Relaxed structures from a DFT study of WCl5 adsorbed on amorphous Si3N4 with 4.3 NH2 and 4.3 NH per nm²

They can include metastable forms and reference structures, such as a clean host or a free molecule. Learned potentials proposed many of the starting structures, and made any amorphous part.

A slab (Cl5H28N46Si31W, net moment 1 μB), relaxed in r2SCAN+rVV10 with the first 39 atoms held:
111
Lattice="10.7284 0 0 0.5929 10.8538 0 0 0 30" pbc="T T F"
H 2.188 4.547 5
H 5.754 2.33 5.18
H 10.494 4.261 5.169
H 3.997 7.335 5.398
H 6.981 8.052 5.417
H 3.483 2.948 5.589
H 6.258 10.457 5.727
H 5.228 4.859 5.786
Si 1.007 4.577 5.898
H 1.956 8.568 6.009
H 10.335 1.802 6.179
N 3.734 6.919 6.282
Si 5.192 1.868 6.478
N 3.711 2.662 6.536
N 8.811 6.255 6.483
H 2.967 10.382 6.474
N 5.474 0.144 6.553
H 8.732 0.884 6.606
H 11.187 8.916 6.608
N 0.959 6.191 6.706
Si 7.428 7.49 6.714
N 8.138 0.096 6.828
Si 4.791 5.75 6.882
Si 2.231 7.385 6.867
N 10.335 8.554 7.019
N 1.193 3.546 7.276
Si 10.277 6.88 7.401
N 3.258 10.443 7.433
Si 10.619 2.415 7.501
N 6.178 6.616 7.522
Si 6.697 0.455 7.707
N 6.376 2.136 7.84
Si 2.889 3.427 7.774
Si 9.291 9.658 7.783
Si 8.696 4.95 7.914
N 7.897 8.588 7.904
N 9.094 3.269 7.985
N 3.942 4.813 8.137
N 2.371 7.853 8.543
N 0.55 1.134 8.545
Si 2.275 0.798 8.611
Si 3.491 9.26 8.63
Si 7.499 3.034 8.816
N 9.791 5.965 8.792
N 7.271 4.74 8.888
N 3.084 2.269 9.001
N 4.985 8.629 9.002
Si 6.644 8.916 9.049
Si 6.42 6.204 9.218
N 7.105 10.536 9.345
N 9.643 10.536 9.312
Si 3.905 5.104 9.823
N 3.441 10.567 9.8
Si 10.545 0.245 9.872
Si 1.95 7.069 10.112
N 7.052 7.582 10.097
N 5.002 6.293 10.231
N 2.278 5.342 10.284
N 7.81 2.46 10.431
Si 9.999 5.761 10.457
Si 8.423 10.366 10.518
Si 3.642 2.468 10.63
Si 4.694 7.946 10.622
N 0.972 9.661 10.583
N 4.623 3.819 10.655
N 10.478 4.122 10.843
N 11.089 7.055 10.771
N 3.029 7.992 11.142
N 4.747 1.287 11.218
N 10.518 1.34 11.233
Si 9.462 2.725 11.192
Si 4.39 10.709 11.259
Si 1.419 4.266 11.418
Si 10.627 8.591 11.423
N 8.951 8.899 11.373
Si 6.435 1.804 11.511
N 8.677 6.029 11.528
N 2.214 2.72 11.584
H 4.781 4.145 11.61
Si 7.898 7.549 11.57
N 5.273 9.283 11.578
Si 2.143 9.362 11.831
N 7.369 0.433 11.911
Si 1.308 1.39 12.226
H 6.71 3.913 12.347
N 2.946 10.825 12.293
H 8.777 5.593 12.438
H 5.716 9.098 12.475
H 7.806 10.721 12.736
N 6.373 3.04 12.755
N 0.85 8.844 12.866
N 9.16 2.819 12.974
N 1.282 4.851 13.022
N 7.05 7.713 13.054
H 0.783 5.719 13.158
H 8.531 2.075 13.289
H 10.099 2.579 13.447
H 8.798 3.678 13.407
H 6.514 6.923 13.402
H 2.147 4.881 13.554
H 0.941 8.217 13.651
N 0.764 1.775 13.826
Cl 4.541 5.143 13.844
H 7.587 8.093 13.823
H 0.51 0.962 14.377
H 1.43 2.327 14.355
Cl 4.124 1.775 14.482
W 5.869 3.267 14.632
Cl 7.727 4.856 14.79
Cl 7.254 1.488 15.301
Cl 5.359 3.91 16.775

A slab (Cl5H28N46Si31W, net moment 1 μB), relaxed in r2SCAN+rVV10 with the first 39 atoms held:
111
Lattice="10.7284 0 0 0.5929 10.8538 0 0 0 30" pbc="T T F"
H 2.188 4.547 5
H 5.754 2.33 5.18
H 10.494 4.261 5.169
H 3.997 7.335 5.398
H 6.981 8.052 5.417
H 3.483 2.948 5.589
H 6.258 10.457 5.727
H 5.228 4.859 5.786
Si 1.007 4.577 5.898
H 1.956 8.568 6.009
H 10.335 1.802 6.179
N 3.734 6.919 6.282
Si 5.192 1.868 6.478
N 3.711 2.662 6.536
N 8.811 6.255 6.483
H 2.967 10.382 6.474
N 5.474 0.144 6.553
H 8.732 0.884 6.606
H 11.187 8.916 6.608
N 0.959 6.191 6.706
Si 7.428 7.49 6.714
N 8.138 0.096 6.828
Si 4.791 5.75 6.882
Si 2.231 7.385 6.867
N 10.335 8.554 7.019
N 1.193 3.546 7.276
Si 10.277 6.88 7.401
N 3.258 10.443 7.433
Si 10.619 2.415 7.501
N 6.178 6.616 7.522
Si 6.697 0.455 7.707
N 6.376 2.136 7.84
Si 2.889 3.427 7.774
Si 9.291 9.658 7.783
Si 8.696 4.95 7.914
N 7.897 8.588 7.904
N 9.094 3.269 7.985
N 3.942 4.813 8.137
N 2.371 7.853 8.543
Si 2.213 0.791 8.617
N 0.502 1.106 8.606
Si 3.473 9.262 8.62
Si 7.5 3.035 8.832
N 9.805 5.953 8.777
N 7.267 4.743 8.877
N 3.053 2.253 8.991
N 4.98 8.681 9.001
Si 6.646 8.925 9.031
Si 6.413 6.198 9.209
N 7.15 10.532 9.332
N 9.737 10.38 9.389
Si 3.904 5.13 9.815
N 3.316 10.53 9.822
Si 10.547 0.216 10.06
Si 1.94 7.117 10.107
N 6.997 7.594 10.088
N 4.992 6.313 10.226
N 2.292 5.405 10.286
N 7.814 2.479 10.443
Si 10.016 5.762 10.44
Si 8.426 10.298 10.534
Si 3.661 2.496 10.594
N 4.646 3.832 10.561
Si 4.724 7.97 10.61
N 11.069 7.114 10.694
N 10.527 4.149 10.852
N 4.774 1.305 11.136
N 3.029 8.032 11.123
N 0.832 9.69 11.238
Si 4.399 10.77 11.211
N 10.534 1.419 11.3
Si 9.446 2.8 11.287
Si 1.452 4.332 11.394
N 8.836 8.838 11.412
Si 6.473 1.797 11.508
H 5.102 4.027 11.451
N 8.673 6.007 11.469
N 2.262 2.8 11.58
Si 7.821 7.472 11.57
Si 10.468 8.428 11.619
N 5.236 9.323 11.584
N 7.371 0.399 11.868
Si 2.339 9.412 11.974
H 8.618 5.356 12.246
N 2.429 0.126 12.28
Si 1.325 1.509 12.257
H 5.661 9.158 12.49
N 6.179 2.904 12.781
H 8.003 10.79 12.765
N 8.995 3.186 12.919
N 1.39 5.194 12.908
N 6.88 7.495 13.008
H 2.23 5.714 13.142
H 6.951 3.419 13.182
H 10.989 6.799 13.171
H 6.383 6.648 13.255
N 10.562 7.755 13.262
H 8.611 2.392 13.423
H 5.451 2.688 13.445
H 9.822 3.456 13.445
H 1.153 4.623 13.712
N 0.881 2.005 13.84
H 7.356 7.839 13.836
Cl 2.427 8.738 14.037
H 0.181 1.427 14.294
Cl 9.886 10.452 14.291
H 1.67 2.091 14.471
W 10.675 8.355 15.062
Cl 0.7 6.301 15.816
Cl 8.619 7.951 15.973
Cl 0.975 9.469 16.807

A slab (H28N46Si31), relaxed in r2SCAN+rVV10 with the first 39 atoms held:
105
Lattice="10.7284 0 0 0.5929 10.8538 0 0 0 26" pbc="T T F"
H 2.188 4.547 5
H 5.754 2.33 5.18
H 10.494 4.261 5.169
H 3.997 7.335 5.398
H 6.981 8.052 5.417
H 3.483 2.948 5.589
H 6.258 10.457 5.727
H 5.228 4.859 5.786
Si 1.007 4.577 5.898
H 1.956 8.568 6.009
H 10.335 1.802 6.179
N 3.734 6.919 6.282
Si 5.192 1.868 6.478
N 3.711 2.662 6.536
N 8.811 6.255 6.483
H 2.967 10.382 6.474
N 5.474 0.144 6.553
H 8.732 0.884 6.606
H 11.187 8.916 6.608
N 0.959 6.191 6.706
Si 7.428 7.49 6.714
N 8.138 0.096 6.828
Si 4.791 5.75 6.882
Si 2.231 7.385 6.867
N 10.335 8.554 7.019
N 1.193 3.546 7.276
Si 10.277 6.88 7.401
N 3.258 10.443 7.433
Si 10.619 2.415 7.501
N 6.178 6.616 7.522
Si 6.697 0.455 7.707
N 6.376 2.136 7.84
Si 2.889 3.427 7.774
Si 9.291 9.658 7.783
Si 8.696 4.95 7.914
N 7.897 8.588 7.904
N 9.094 3.269 7.985
N 3.942 4.813 8.137
N 2.371 7.853 8.543
Si 2.263 0.796 8.616
N 0.541 1.135 8.556
Si 3.484 9.262 8.63
Si 7.498 3.028 8.839
N 9.796 5.968 8.782
N 7.276 4.741 8.896
N 3.079 2.261 8.997
N 4.979 8.627 8.998
Si 6.638 8.919 9.039
Si 6.423 6.2 9.214
N 7.105 10.532 9.345
N 9.65 10.518 9.316
Si 3.923 5.09 9.825
N 3.425 10.561 9.811
Si 10.533 0.266 9.899
Si 1.965 7.062 10.103
N 7.032 7.591 10.1
N 5.012 6.282 10.247
N 2.299 5.337 10.283
Si 10.029 5.746 10.438
N 7.794 2.456 10.457
Si 8.429 10.336 10.509
Si 3.654 2.447 10.625
N 4.639 3.788 10.6
Si 4.703 7.944 10.613
N 0.965 9.675 10.613
N 10.51 4.113 10.788
N 11.108 7.046 10.756
N 3.036 7.985 11.143
N 4.74 1.269 11.251
N 10.5 1.357 11.263
Si 9.447 2.758 11.271
Si 4.375 10.705 11.269
Si 1.428 4.235 11.366
Si 10.638 8.57 11.423
N 8.961 8.859 11.372
Si 6.458 1.771 11.544
H 5.113 4.003 11.474
N 8.733 6.03 11.519
Si 7.917 7.513 11.543
N 2.218 2.701 11.577
N 5.26 9.276 11.588
Si 2.143 9.356 11.842
N 7.39 0.384 11.896
H 8.508 5.302 12.185
Si 1.28 1.387 12.265
N 2.941 10.816 12.327
H 5.766 9.117 12.452
H 7.904 10.686 12.737
N 6.23 2.894 12.821
N 9.088 3.186 12.922
N 0.862 8.79 12.873
N 1.302 4.843 12.996
N 7.035 7.636 13.037
H 0.961 5.796 13.056
H 7.064 3.317 13.21
H 9.851 3.745 13.296
H 6.417 6.865 13.261
H 8.981 2.379 13.528
H 5.521 2.683 13.507
H 2.162 4.78 13.528
H 0.967 8.124 13.623
H 7.625 7.814 13.84
N 0.856 1.656 13.907
H 0.763 2.613 14.217
H 1.424 1.131 14.556
